Relaxed structures: I4/mmm MoSi2(110) on Fd-3m LaRu2(111)

4 cells of MoSi2(110) on 3 of LaRu2(111), with [1-1-1] along [1-21]; the film is strained by +3.9% and +3.7% in the plane and −1.2% along its normal. The learned potential PET-MAD placed the film on the substrate, for up to three pairs of terminations. DFT then relaxed up to 6 Å on each side of the interface, with the rest of the substrate held and the rest of the film rigid, and the same atoms of each slab alone.

The interface (18 La, 24 Mo, 36 Ru and 48 Si atoms), relaxed in r2SCAN+rVV10:
126
Lattice="0 9.3785 0 -8.122 -4.6892 0 0 0 40.32" pbc="T T F"
La -5.418 -0.004 7.361
La -2.711 4.685 7.361
La -0.004 9.374 7.361
Ru -6.75 -2.367 8.869
Ru -2.713 0.001 8.872
Ru -6.774 2.333 8.873
Ru -4.043 2.322 8.869
Ru -1.36 2.333 8.873
Ru -5.42 4.69 8.872
Ru -0.005 4.69 8.872
Ru -4.067 7.023 8.873
Ru -1.336 7.012 8.869
La -5.427 -0.005 10.614
La -0.012 -0.004 10.614
La -2.719 4.685 10.614
Ru -2.719 -1.567 11.056
Ru -5.426 3.122 11.056
Ru -0.011 3.122 11.056
La -5.422 -3.129 11.693
La -2.714 1.561 11.693
La -0.007 6.25 11.693
Ru -6.768 -0.781 13.331
Ru -4.061 -0.781 13.331
Ru -1.354 -0.781 13.331
Ru -5.415 1.563 13.331
Ru 0 1.563 13.331
Ru -6.768 3.908 13.331
Ru -4.061 3.908 13.331
Ru -1.354 3.908 13.331
Ru -2.707 6.252 13.331
La -2.689 1.482 14.935
La -8.113 1.465 14.98
La -5.403 6.193 14.982
Ru -5.41 -0.125 15.511
Ru -8.065 4.542 15.49
Ru -2.69 4.537 15.489
La -2.679 7.712 15.998
La -8.095 -1.688 16.096
La -5.366 2.992 16.08
Ru -1.402 0.775 17.748
Ru -2.684 3.256 17.723
Ru -7.961 3.384 17.7
Ru -4.093 5.457 17.744
Ru -5.407 -1.168 17.806
Ru -1.224 5.396 17.758
Ru -3.866 0.78 17.879
Ru -6.526 5.505 17.877
Ru -6.93 0.847 18.011
La -2.523 7.678 19.195
La -0.035 2.998 19.446
La -5.259 3.155 19.455
Ru -5.166 -2.959 20.07
Ru -2.631 1.307 20.149
Ru -0.059 6.381 20.147
Si -1.032 0.851 21.801
Si -7.879 3.368 21.78
Si -1.345 5.378 21.838
Si -5.248 -1.376 21.869
Si -4.124 0.834 21.875
Si -3.825 5.545 21.869
Mo -6.577 -3.793 21.96
Mo -2.627 -1.495 22.046
Mo -6.669 0.885 22.008
Mo -2.581 3.151 22.006
Si -7.975 -1.46 22.24
Si -5.262 3.215 22.255
Si -3.23 -0.315 24.143
Si -1.889 6.748 24.133
Si -7.262 -2.687 24.231
Mo -4.626 -2.668 24.18
Si -5.949 -0.292 24.2
Mo -0.499 -0.284 24.15
Si -7.32 2.03 24.154
Mo -4.568 2.005 24.24
Si -1.908 2.037 24.157
Si -5.964 4.441 24.24
Si -3.232 4.38 24.189
Mo -0.548 4.431 24.228
Mo -6.629 -3.821 26.438
Si -7.996 -1.452 26.432
Si -5.25 -1.497 26.419
Mo -2.557 -1.471 26.408
Si -1.197 0.843 26.407
Mo -6.627 0.87 26.425
Si -3.918 0.873 26.445
Si -7.996 3.237 26.409
Si -5.26 3.187 26.437
Mo -2.561 3.213 26.423
Si -3.925 5.586 26.415
Si -1.206 5.555 26.442
Si -7.29 -2.672 28.659
Mo -4.591 -2.648 28.658
Si -5.959 -0.277 28.659
Si -3.229 -0.327 28.659
Mo -0.53 -0.303 28.658
Si -7.29 2.018 28.659
Mo -4.591 2.041 28.658
Si -1.898 2.068 28.659
Si -5.959 4.413 28.659
Si -3.229 4.362 28.659
Mo -0.53 4.386 28.658
Si -1.898 6.757 28.659
Mo -6.62 -3.821 30.852
Si -5.255 -1.497 30.896
Mo -2.559 -1.476 30.852
Si -7.991 -1.45 30.896
Si -1.194 0.847 30.896
Mo -6.62 0.868 30.852
Si -3.93 0.895 30.896
Si -7.991 3.239 30.896
Si -5.255 3.192 30.896
Mo -2.559 3.213 30.852
Si -1.194 5.537 30.896
Si -3.93 5.584 30.896
Mo -4.586 -2.645 33.001
Mo -0.525 -0.3 33.001
Mo -4.586 2.044 33.001
Mo -0.525 4.389 33.001
Si -7.282 -2.668 33.079
Si -5.955 -0.278 33.08
Si -3.221 -0.324 33.079
Si -7.282 2.021 33.079
Si -1.894 2.067 33.08
Si -5.955 4.412 33.08
Si -3.221 4.365 33.079
Si -1.894 6.756 33.08

The strained slab of I4/mmm MoSi2(110) alone (24 Mo and 48 Si atoms), relaxed in r2SCAN+rVV10:
72
Lattice="0 9.3785 0 -8.122 -4.6892 0 0 0 25.6" pbc="T T F"
Si -5.288 -1.679 7.221
Si -8.047 -1.536 7.221
Si -1.227 0.666 7.221
Si -3.986 0.809 7.221
Si -5.288 3.011 7.221
Si -8.047 3.153 7.221
Si -1.227 5.355 7.221
Si -3.986 5.498 7.221
Mo -6.667 0.737 7.313
Mo -2.606 3.082 7.313
Mo -6.667 5.426 7.313
Mo -2.606 7.771 7.313
Si -7.332 -2.805 9.417
Si -3.271 -0.461 9.417
Si -6.002 -0.41 9.418
Si -7.332 1.884 9.417
Si -1.941 1.935 9.418
Si -3.271 4.229 9.417
Si -6.002 4.279 9.418
Si -1.941 6.624 9.418
Mo -4.637 1.909 9.464
Mo -0.576 4.254 9.464
Mo -4.637 6.599 9.464
Mo -0.576 8.943 9.464
Si -8.029 -1.595 11.676
Si -5.306 -1.62 11.676
Mo -6.668 0.737 11.676
Si -3.968 0.75 11.676
Si -1.245 0.724 11.676
Si -8.029 3.095 11.676
Si -5.306 3.069 11.676
Mo -2.607 3.082 11.676
Mo -6.668 5.426 11.676
Si -3.968 5.439 11.676
Si -1.245 5.414 11.676
Mo -2.607 7.771 11.676
Si -7.335 -2.804 13.908
Si -3.274 -0.46 13.908
Si -6.004 -0.41 13.908
Si -7.335 1.885 13.908
Mo -4.636 1.909 13.907
Si -1.943 1.935 13.908
Si -3.274 4.229 13.908
Si -6.004 4.28 13.908
Mo -0.575 4.253 13.907
Mo -4.636 6.598 13.907
Si -1.943 6.624 13.908
Mo -0.575 8.942 13.907
Si -8.036 -1.583 16.145
Si -5.3 -1.63 16.145
Mo -6.665 0.735 16.101
Si -1.239 0.714 16.145
Si -3.975 0.762 16.145
Si -8.036 3.106 16.145
Si -5.3 3.059 16.145
Mo -2.603 3.08 16.101
Mo -6.665 5.425 16.101
Si -1.239 5.404 16.145
Si -3.975 5.451 16.145
Mo -2.603 7.769 16.101
Si -7.326 -2.801 18.328
Si -3.265 -0.457 18.328
Si -6 -0.411 18.329
Si -7.326 1.888 18.328
Mo -4.631 1.911 18.25
Si -1.939 1.934 18.329
Si -3.265 4.232 18.328
Si -6 4.279 18.329
Mo -0.57 4.256 18.25
Mo -4.631 6.601 18.25
Si -1.939 6.623 18.329
Mo -0.57 8.945 18.25
